Relaxed crystal structures

Mn3RhN (P-4m2), relaxed in PBE:
{"group": "P-4m2", "cell": {"a": 3.874, "c": 3.859}, "sites": [["Mn", "1a", 0, 0, 0], ["Mn", "2g", 0, 0.5, 0.4713], ["Rh", "1b", 0.5, 0.5, 0], ["N", "1d", 0, 0, 0.5]]}

Mn3CoN (P-4m2), relaxed in PBE:
{"group": "P-4m2", "cell": {"a": 3.776, "c": 3.789}, "sites": [["Mn", "1a", 0, 0, 0], ["Mn", "2g", 0, 0.5, 0.4705], ["Co", "1b", 0.5, 0.5, 0], ["N", "1d", 0, 0, 0.5]]}

Mn3RuN (P-4m2), relaxed in PBE:
{"group": "P-4m2", "cell": {"a": 3.823, "c": 3.85}, "sites": [["Mn", "1a", 0, 0, 0], ["Mn", "2g", 0, 0.5, 0.464], ["Ru", "1b", 0.5, 0.5, 0], ["N", "1d", 0, 0, 0.5]]}

Mn3RhB (P4mm), relaxed in PBE:
{"group": "P4mm", "cell": {"a": 3.846, "c": 4.023}, "sites": [["Mn", "1a", 0, 0, 0], ["Mn", "2c", 0.5, 0, 0.4222], ["Rh", "1b", 0.5, 0.5, 0.9662], ["B", "1a", 0, 0, 0.519]]}

Mn3RhB (P4mm), no spin, relaxed in PBE:
{"group": "P4mm", "cell": {"a": 3.699, "c": 4.057}, "sites": [["Mn", "1a", 0, 0, 0], ["Mn", "2c", 0.5, 0, 0.3321], ["Rh", "1b", 0.5, 0.5, 0.8717], ["B", "1a", 0, 0, 0.5287]]}

Mn3AgN (Pm-3m), relaxed in PBE:
{"group": "Pm-3m", "cell": {"a": 3.96}, "sites": [["Mn", "3c", 0, 0.5, 0.5], ["Ag", "1a", 0, 0, 0], ["N", "1b", 0.5, 0.5, 0.5]]}
